Relaxed structures from a DFT study of Bi on W's site at the 1/2⟨111⟩ screw dislocation in W (Im-3m)

They can include metastable forms and reference structures, such as a clean host or a free molecule. Learned potentials proposed many of the starting structures, and made any amorphous part.

The defect in the dipole's cell (BiW692), relaxed in PBEsol with the first 510 atoms held:
693
Lattice="27.0911 -24.573 1.3645 27.0911 24.573 -1.3645 0 0 8.1959" pbc="T T T"
W 27.739 21.22 -1.048
W 14.846 12.286 -0.56
W 38.057 12.286 -0.622
W 18.725 10.058 -0.394
W 18.725 14.513 -0.394
W 34.188 14.516 -0.444
W 18.73 5.598 -0.292
W 22.596 7.825 -0.271
W 30.321 7.82 -0.297
W 26.46 10.053 -0.285
W 22.595 12.285 -0.315
W 30.324 12.285 -0.341
W 26.46 14.517 -0.285
W 22.596 16.746 -0.27
W 30.321 16.75 -0.297
W 26.457 5.587 -0.202
W 26.457 18.983 -0.201
W 30.312 21.222 -0.164
W 18.73 1.13 -0.056
W 9.648 3.382 -0.082
W 22.593 3.359 -0.137
W 26.447 1.117 -0.048
W 26.448 23.455 -0.047
W 9.663 7.834 0.073
W 18.719 -3.354 0.215
W 14.889 -1.138 0.218
W 13.558 5.616 0.33
W 13.552 10.061 0.293
W 4.501 -1.111 0.377
W 50.966 -1.122 0.412
W 36.767 14.515 0.355
W 14.84 -5.6 0.491
W 8.349 1.134 0.536
W 17.436 7.83 0.506
W 17.432 12.285 0.46
W 32.9 12.285 0.502
W 32.897 16.749 0.546
W 38.052 -10.062 0.614
W 4.494 3.365 0.618
W 21.306 10.056 0.584
W 29.036 10.053 0.603
W 25.172 12.285 0.616
W 21.306 14.514 0.584
W 29.035 14.518 0.603
W 13.577 1.143 0.677
W 17.444 3.369 0.681
W 21.307 5.595 0.679
W 29.031 5.586 0.688
W 25.172 7.822 0.658
W 25.172 16.748 0.659
W 21.307 18.976 0.68
W 29.031 18.985 0.689
W 10.966 -7.831 0.756
W 10.956 -3.378 0.835
W 25.167 3.355 0.781
W 25.166 21.217 0.783
W 21.302 1.125 0.865
W 8.365 5.604 0.854
W 7.092 -5.594 1.009
W 29.011 -3.359 1.044
W 17.446 -1.116 1.026
W 25.157 -1.118 0.955
W 25.147 -18.984 1.107
W 25.147 -5.588 1.108
W 21.292 -3.351 1.072
W 12.257 3.415 1.137
W 12.257 7.837 1.137
W 32.874 -18.973 1.198
W 21.283 -16.751 1.203
W 29.008 -16.746 1.177
W 25.144 -14.517 1.191
W 21.28 -12.286 1.248
W 29.009 -12.286 1.222
W 25.144 -10.054 1.192
W 21.283 -7.821 1.204
W 29.009 -7.825 1.177
W 49.684 -3.36 1.23
W 7.067 -1.116 1.246
W 32.879 -14.514 1.3
W 32.879 -10.059 1.301
W 17.422 -5.593 1.263
W 16.141 10.059 1.327
W 35.477 12.286 1.317
W 16.141 14.512 1.328
W 17.416 -10.056 1.35
W 13.556 -3.378 1.437
W 3.211 1.126 1.408
W 16.149 5.603 1.419
W 35.476 16.746 1.351
W 13.547 -12.287 1.528
W 36.758 -12.287 1.467
W 13.547 -7.831 1.515
W 20.017 7.828 1.501
W 23.884 10.054 1.53
W 31.611 10.053 1.461
W 20.015 12.285 1.454
W 27.748 12.285 1.518
W 23.884 14.516 1.531
W 31.611 14.518 1.461
W 20.017 16.743 1.502
W 10.935 1.141 1.594
W 7.069 3.37 1.591
W 23.882 5.591 1.617
W 27.747 7.82 1.56
W 27.747 16.75 1.561
W 23.882 18.98 1.618
W 31.605 18.983 1.552
W 40.643 -10.062 1.658
W 16.163 1.133 1.737
W 20.019 3.365 1.655
W 27.739 3.351 1.683
W 27.739 21.22 1.684
W 9.673 -5.6 1.781
W 23.876 1.121 1.778
W 27.728 -23.452 1.859
W 20.012 -1.111 1.896
W 27.729 -1.121 1.861
W 10.956 5.617 1.943
W 23.865 -21.221 1.955
W 27.721 -18.98 2.021
W 27.722 -5.591 2.021
W 23.865 -3.352 1.955
W 23.857 -16.751 2.078
W 31.587 -16.744 2.137
W 27.72 -14.516 2.108
W 23.856 -12.286 2.12
W 27.72 -10.055 2.108
W 23.857 -7.821 2.079
W 31.587 -7.828 2.138
W 19.999 -5.588 2.088
W 5.793 -3.355 2.058
W 16.145 -3.365 2.138
W 9.624 -1.138 2.056
W 38.057 12.286 2.11
W 19.993 -14.518 2.177
W 31.589 -12.286 2.185
W 19.993 -10.054 2.177
W 1.929 -1.114 2.218
W 14.85 7.834 2.201
W 14.846 12.286 2.172
W 35.463 -14.513 2.311
W 16.127 -12.286 2.321
W 35.463 -10.06 2.311
W 16.128 -7.826 2.288
W 5.783 1.13 2.329
W 52.247 1.117 2.321
W 18.725 10.058 2.338
W 18.725 14.513 2.338
W 34.188 14.516 2.288
W 14.865 3.382 2.354
W 18.73 5.598 2.44
W 30.321 7.82 2.435
W 26.46 10.053 2.447
W 22.595 12.285 2.417
W 30.324 12.285 2.391
W 26.46 14.517 2.447
W 30.321 16.75 2.435
W 39.348 -12.287 2.501
W 12.256 -10.059 2.502
W 12.257 -5.603 2.502
W 12.258 -1.144 2.499
W 26.457 5.587 2.53
W 22.596 7.825 2.461
W 22.596 16.746 2.462
W 26.457 18.983 2.531
W 9.648 3.382 2.65
W 22.593 3.359 2.595
W 30.312 21.222 2.568
W 18.73 1.13 2.676
W 26.447 1.117 2.684
W 26.448 23.455 2.685
W 22.584 -1.114 2.787
W 9.663 7.834 2.805
W 26.437 -21.217 2.856
W 8.368 -3.366 2.867
W 18.719 -3.354 2.947
W 26.438 -3.355 2.857
W 22.573 -18.986 2.95
W 30.297 -18.976 2.959
W 26.432 -16.749 2.979
W 22.568 -14.518 3.035
W 26.432 -12.285 3.023
W 22.568 -10.053 3.035
W 26.432 -7.823 2.98
W 22.573 -5.587 2.95
W 30.297 -5.596 2.959
W 14.889 -1.138 2.95
W 13.552 10.061 3.025
W 34.168 -16.743 3.132
W 30.298 -14.515 3.054
W 18.704 -12.286 3.137
W 30.298 -10.057 3.055
W 18.707 -7.823 3.093
W 4.501 -1.111 3.109
W 50.966 -1.122 3.144
W 13.558 5.616 3.062
W 36.767 14.515 3.087
W 34.172 -12.286 3.178
W 14.84 -5.6 3.223
W 17.436 7.83 3.238
W 17.432 12.285 3.192
W 32.9 12.285 3.234
W 38.052 -14.512 3.345
W 14.837 -10.058 3.283
W 38.052 -10.062 3.346
W 8.349 1.134 3.268
W 21.306 10.056 3.316
W 29.036 10.053 3.335
W 25.172 12.285 3.348
W 21.306 14.514 3.316
W 29.035 14.518 3.335
W 32.897 16.749 3.278
W 13.577 1.143 3.409
W 4.494 3.365 3.35
W 17.444 3.369 3.413
W 21.307 5.595 3.411
W 29.031 5.586 3.42
W 25.172 7.822 3.39
W 25.172 16.748 3.391
W 21.307 18.976 3.412
W 29.031 18.985 3.421
W 10.966 -7.831 3.488
W 25.167 3.355 3.513
W 25.166 21.217 3.515
W 10.956 -3.378 3.567
W 21.302 1.125 3.597
W 8.365 5.604 3.586
W 7.092 -5.594 3.741
W 25.157 -1.118 3.687
W 29.011 -21.213 3.774
W 25.147 -18.984 3.839
W 25.147 -5.588 3.84
W 21.292 -3.351 3.804
W 29.011 -3.359 3.776
W 17.446 -1.116 3.758
W 32.874 -18.973 3.93
W 21.283 -16.751 3.935
W 29.008 -16.746 3.909
W 25.144 -14.517 3.923
W 25.144 -10.054 3.924
W 21.283 -7.821 3.936
W 29.009 -7.825 3.909
W 12.257 3.415 3.869
W 12.257 7.837 3.869
W 32.879 -14.514 4.032
W 21.28 -12.286 3.98
W 29.009 -12.286 3.954
W 32.879 -10.059 4.033
W 17.422 -5.593 3.995
W 49.684 -3.36 3.962
W 7.067 -1.116 3.978
W 35.477 12.286 4.049
W 17.416 -10.056 4.082
W 3.211 1.126 4.14
W 16.141 10.059 4.059
W 16.141 14.512 4.06
W 35.476 16.746 4.083
W 36.758 -12.287 4.199
W 13.547 -7.831 4.247
W 13.556 -3.378 4.169
W 16.149 5.603 4.151
W 20.017 7.828 4.233
W 31.611 10.053 4.193
W 20.015 12.285 4.186
W 31.611 14.518 4.193
W 20.017 16.743 4.234
W 13.547 -12.287 4.26
W 10.935 1.141 4.326
W 7.069 3.37 4.323
W 23.882 5.591 4.349
W 27.747 7.82 4.292
W 23.884 10.054 4.262
W 27.748 12.285 4.25
W 23.884 14.516 4.263
W 27.747 16.75 4.293
W 31.605 18.983 4.283
W 40.643 -10.062 4.39
W 20.019 3.365 4.387
W 27.739 3.351 4.415
W 23.882 18.98 4.35
W 27.739 21.22 4.416
W 9.673 -5.6 4.513
W 16.163 1.133 4.469
W 23.876 1.121 4.51
W 27.728 -23.452 4.591
W 20.012 -1.111 4.628
W 27.729 -1.121 4.593
W 23.865 -21.221 4.687
W 23.865 -3.352 4.687
W 10.956 5.617 4.675
W 27.721 -18.98 4.753
W 23.857 -16.751 4.81
W 27.72 -14.516 4.84
W 27.72 -10.055 4.84
W 23.857 -7.821 4.811
W 19.999 -5.588 4.82
W 27.722 -5.591 4.753
W 5.793 -3.355 4.79
W 9.624 -1.138 4.788
W 38.057 12.286 4.842
W 31.587 -16.744 4.869
W 19.993 -14.518 4.909
W 23.856 -12.286 4.852
W 31.589 -12.286 4.917
W 19.993 -10.054 4.909
W 31.587 -7.828 4.87
W 16.145 -3.365 4.87
W 14.85 7.834 4.933
W 14.846 12.286 4.904
W 35.463 -14.513 5.043
W 35.463 -10.06 5.043
W 16.128 -7.827 5.02
W 1.929 -1.114 4.95
W 34.188 14.516 5.02
W 16.127 -12.286 5.053
W 5.783 1.13 5.061
W 52.247 1.117 5.053
W 14.865 3.382 5.086
W 18.725 10.058 5.07
W 22.595 12.285 5.149
W 30.324 12.285 5.123
W 18.725 14.513 5.07
W 39.348 -12.287 5.233
W 12.256 -10.059 5.234
W 12.257 -5.603 5.234
W 12.258 -1.144 5.231
W 18.73 5.598 5.172
W 22.596 7.825 5.193
W 30.321 7.82 5.167
W 26.46 10.053 5.179
W 26.46 14.517 5.179
W 22.596 16.746 5.194
W 30.321 16.75 5.167
W 22.593 3.359 5.327
W 26.457 5.587 5.262
W 26.457 18.983 5.263
W 30.312 21.222 5.3
W 18.73 1.13 5.408
W 26.447 1.117 5.416
W 9.648 3.382 5.382
W 26.448 23.455 5.417
W 22.584 -1.114 5.519
W 9.663 7.834 5.537
W 26.437 -21.217 5.588
W 8.368 -3.366 5.599
W 26.438 -3.355 5.589
W 22.573 -18.986 5.682
W 30.297 -18.976 5.691
W 26.432 -16.749 5.711
W 26.432 -7.823 5.712
W 22.573 -5.587 5.682
W 30.297 -5.596 5.691
W 18.719 -3.354 5.679
W 14.889 -1.138 5.682
W 22.568 -14.518 5.767
W 30.298 -14.515 5.786
W 26.432 -12.285 5.755
W 22.568 -10.053 5.767
W 30.298 -10.057 5.786
W 18.707 -7.823 5.825
W 4.501 -1.111 5.841
W 13.558 5.616 5.794
W 13.552 10.061 5.757
W 36.767 14.515 5.819
W 34.168 -16.743 5.864
W 18.704 -12.286 5.869
W 34.172 -12.286 5.91
W 50.966 -1.122 5.876
W 17.432 12.285 5.924
W 14.837 -10.058 6.015
W 14.84 -5.6 5.955
W 8.349 1.134 6
W 17.436 7.83 5.97
W 21.306 10.056 6.048
W 32.9 12.285 5.966
W 21.306 14.514 6.048
W 32.897 16.749 6.01
W 38.052 -14.512 6.077
W 38.052 -10.062 6.078
W 13.577 1.143 6.141
W 4.494 3.365 6.082
W 17.444 3.369 6.145
W 21.307 5.595 6.143
W 25.172 7.822 6.122
W 29.036 10.053 6.067
W 25.172 12.285 6.08
W 29.035 14.518 6.067
W 25.172 16.748 6.123
W 21.307 18.976 6.144
W 10.966 -7.831 6.22
W 25.167 3.355 6.245
W 29.031 5.586 6.152
W 29.031 18.985 6.153
W 25.166 21.217 6.247
W 10.956 -3.378 6.299
W 21.302 1.125 6.329
W 8.365 5.604 6.318
W 25.157 -1.118 6.419
W 29.011 -21.213 6.506
W 7.092 -5.594 6.473
W 21.292 -3.351 6.536
W 29.011 -3.359 6.508
W 17.446 -1.116 6.49
W 25.147 -18.984 6.571
W 29.008 -16.746 6.641
W 29.009 -7.825 6.641
W 25.147 -5.588 6.572
W 12.257 3.415 6.601
W 12.257 7.837 6.601
W 32.874 -18.973 6.662
W 21.283 -16.751 6.667
W 25.144 -14.517 6.655
W 21.28 -12.286 6.712
W 29.009 -12.286 6.686
W 25.144 -10.054 6.655
W 21.283 -7.821 6.668
W 17.422 -5.593 6.727
W 49.684 -3.36 6.693
W 7.067 -1.116 6.71
W 32.879 -14.514 6.764
W 17.416 -10.056 6.814
W 32.879 -10.059 6.765
W 16.141 10.059 6.791
W 35.477 12.286 6.781
W 16.141 14.512 6.792
W 35.476 16.746 6.815
W 36.758 -12.287 6.931
W 13.556 -3.378 6.901
W 3.211 1.126 6.872
W 16.149 5.603 6.883
W 31.611 10.053 6.925
W 20.015 12.285 6.918
W 31.611 14.518 6.926
W 13.547 -12.287 6.992
W 13.547 -7.831 6.979
W 20.017 7.828 6.965
W 27.747 7.82 7.024
W 23.884 10.054 6.994
W 27.748 12.285 6.982
W 23.884 14.516 6.995
W 20.017 16.743 6.966
W 27.747 16.75 7.025
W 31.605 18.983 7.016
W 40.643 -10.062 7.122
W 10.935 1.141 7.058
W 7.069 3.37 7.055
W 20.019 3.365 7.119
W 27.739 3.351 7.147
W 23.882 5.591 7.081
W 23.882 18.98 7.082
W 9.673 -5.6 7.245
W 16.163 1.133 7.201
W 23.876 1.121 7.242
W 27.728 -23.452 7.323
W 27.729 -1.121 7.325
W 23.865 -21.221 7.419
W 23.865 -3.352 7.419
W 20.012 -1.111 7.36
W 10.956 5.617 7.407
W 27.721 -18.98 7.485
W 23.857 -16.751 7.542
W 23.857 -7.821 7.543
W 27.722 -5.591 7.485
W 5.793 -3.355 7.522
W 9.624 -1.138 7.52
W 31.587 -16.744 7.601
W 19.993 -14.518 7.641
W 27.72 -14.516 7.572
W 23.856 -12.286 7.584
W 31.589 -12.286 7.649
W 19.993 -10.054 7.641
W 27.72 -10.055 7.572
W 31.587 -7.828 7.602
W 19.999 -5.588 7.552
W 16.145 -3.365 7.602
W 1.929 -1.114 7.682
W 14.85 7.834 7.665
W 35.463 -14.513 7.775
W 16.127 -12.286 7.785
W 35.463 -10.06 7.775
W 16.128 -7.827 7.752
W 5.783 1.13 7.793
W 52.247 1.117 7.785
W 14.865 3.382 7.819
W 39.348 -12.287 7.966
W 12.256 -10.059 7.966
W 12.257 -5.603 7.966
W 12.258 -1.144 7.963
W 26.437 -21.217 8.32
W 8.368 -3.366 8.331
W 26.438 -3.355 8.321
W 22.584 -1.114 8.251
W 22.573 -18.986 8.414
W 30.297 -18.976 8.423
W 26.432 -16.749 8.443
W 26.432 -7.823 8.444
W 22.573 -5.587 8.414
W 30.297 -5.596 8.423
W 22.568 -14.518 8.499
W 30.298 -14.515 8.518
W 26.432 -12.285 8.487
W 22.568 -10.053 8.499
W 30.298 -10.057 8.519
W 34.168 -16.743 8.596
W 18.704 -12.286 8.601
W 34.172 -12.286 8.642
W 18.707 -7.823 8.557
W 14.837 -10.058 8.748
W 38.052 -14.512 8.809
W 29.011 -21.213 9.238
W 34.188 10.056 -0.44
W 30.307 3.351 -0.158
W 44.522 5.598 -0.118
W 40.708 3.396 0.016
W 40.638 7.83 0.148
W 34.155 -3.375 0.241
W 47.114 -3.369 0.282
W 38.005 -1.171 0.262
W 43.275 -1.147 0.327
W 36.76 5.601 0.432
W 36.767 10.057 0.359
W 47.113 1.109 0.518
W 38.045 -5.618 0.58
W 32.896 7.823 0.552
W 32.87 3.354 0.71
W 43.273 3.374 0.734
W 47.095 5.591 0.716
W 41.94 -7.836 0.833
W 36.624 1.133 0.776
W 29.015 1.113 0.858
W 43.22 7.827 0.915
W 41.961 -3.383 0.981
W 32.866 -1.136 0.984
W 45.822 -5.603 1.068
Bi 39.348 1.147 1.145
W 39.347 5.603 1.139
W 39.348 10.059 1.137
W 32.873 -5.601 1.205
W 17.417 -14.515 1.349
W 36.734 -3.383 1.292
W 45.83 -1.136 1.29
W 36.755 -7.835 1.44
W 49.68 1.113 1.416
W 35.476 7.827 1.361
W 42.074 1.132 1.496
W 35.422 3.374 1.54
W 45.826 3.354 1.564
W 31.601 5.59 1.559
W 40.65 -5.618 1.693
W 31.582 1.109 1.756
W 41.935 5.601 1.844
W 44.526 -7.832 1.869
W 35.422 -1.146 1.946
W 41.928 10.058 1.917
W 31.582 -3.368 1.992
W 44.541 -3.376 2.034
W 40.693 -1.172 2.011
W 38.058 7.83 2.127
W 35.455 -5.605 2.229
W 48.399 -1.129 2.224
W 37.987 3.397 2.26
W 34.187 10.057 2.291
W 44.557 1.113 2.363
W 48.389 3.351 2.432
W 34.174 5.597 2.394
W 39.347 -7.838 2.502
W 39.349 -3.418 2.506
W 30.307 3.351 2.575
W 44.518 5.596 2.615
W 34.126 1.11 2.65
W 43.241 -5.607 2.777
W 30.298 -1.128 2.782
W 40.65 3.382 2.791
W 40.639 7.83 2.879
W 34.157 -3.374 2.972
W 47.112 -3.368 3.014
W 38.005 -1.179 3.038
W 18.708 -16.748 3.088
W 34.168 -7.832 3.136
W 43.264 -1.143 3.067
W 36.767 10.058 3.09
W 36.751 5.609 3.168
W 38.045 -5.615 3.31
W 47.116 1.109 3.251
W 32.896 7.825 3.284
W 32.872 3.355 3.444
W 47.093 5.59 3.447
W 36.659 1.115 3.513
W 43.25 3.368 3.475
W 41.941 -7.836 3.565
W 29.016 1.113 3.589
W 43.22 7.828 3.647
W 41.961 -3.385 3.709
W 32.863 -1.135 3.717
W 45.823 -5.604 3.801
W 32.873 -5.601 3.937
W 39.344 5.609 3.872
W 39.348 10.058 3.87
W 36.74 -3.378 4.028
W 45.831 -1.134 4.019
W 39.274 1.155 3.986
W 17.416 -14.516 4.079
W 49.679 1.113 4.148
W 35.474 7.832 4.094
W 36.755 -7.835 4.173
W 41.979 1.129 4.241
W 35.439 3.365 4.271
W 45.817 3.351 4.294
W 31.602 5.589 4.292
W 40.649 -5.616 4.426
W 31.583 1.109 4.492
W 44.527 -7.833 4.601
W 41.934 5.598 4.569
W 41.928 10.059 4.647
W 31.583 -3.367 4.724
W 40.67 -1.152 4.714
W 35.42 -1.146 4.682
W 44.538 -3.376 4.765
W 38.056 7.831 4.859
W 35.455 -5.607 4.959
W 48.399 -1.13 4.956
W 38.026 3.394 4.963
W 34.188 10.056 5.024
W 44.547 1.11 5.091
W 34.177 5.596 5.126
W 39.348 -7.838 5.234
W 39.348 -3.417 5.234
W 48.387 3.352 5.163
W 30.308 3.351 5.306
W 44.518 5.597 5.346
W 34.148 1.11 5.38
W 43.24 -5.608 5.51
W 30.297 -1.129 5.513
W 40.668 3.393 5.51
W 40.64 7.831 5.612
W 34.157 -3.375 5.705
W 47.112 -3.367 5.746
W 18.709 -16.748 5.819
W 38.025 -1.155 5.755
W 43.275 -1.146 5.787
W 36.768 10.059 5.823
W 34.168 -7.832 5.868
W 36.761 5.598 5.903
W 38.046 -5.616 6.044
W 47.112 1.109 5.978
W 32.895 7.824 6.017
W 36.717 1.129 6.228
W 32.878 3.351 6.177
W 43.256 3.365 6.199
W 47.094 5.591 6.179
W 41.94 -7.836 6.296
W 29.016 1.113 6.322
W 41.955 -3.379 6.441
W 43.222 7.832 6.377
W 45.823 -5.603 6.532
W 32.865 -1.133 6.45
W 39.416 1.154 6.499
W 39.351 5.609 6.601
W 39.348 10.058 6.601
W 32.873 -5.602 6.669
W 17.416 -14.515 6.812
W 36.734 -3.385 6.76
W 45.833 -1.135 6.753
W 35.475 7.827 6.824
W 36.755 -7.835 6.904
W 49.679 1.113 6.88
W 42.035 1.114 6.956
W 35.445 3.367 6.995
W 45.823 3.355 7.026
W 31.603 5.588 7.024
W 40.65 -5.616 7.159
W 31.579 1.109 7.22
W 44.527 -7.833 7.332
W 41.944 5.609 7.304
W 40.692 -1.178 7.431
W 35.432 -1.142 7.402
W 41.929 10.059 7.381
W 31.583 -3.367 7.455
W 44.539 -3.375 7.498
W 38.057 7.831 7.592
W 35.454 -5.606 7.692
W 48.397 -1.128 7.688
W 38.045 3.383 7.682
W 44.569 1.11 7.82
W 48.388 3.351 7.895
W 34.177 5.594 7.857
W 39.348 -7.838 7.966
W 39.346 -3.418 7.963
W 34.139 1.112 8.107
W 43.24 -5.606 8.24
W 30.297 -1.128 8.246
W 18.709 -16.747 8.551
W 34.169 -7.831 8.6
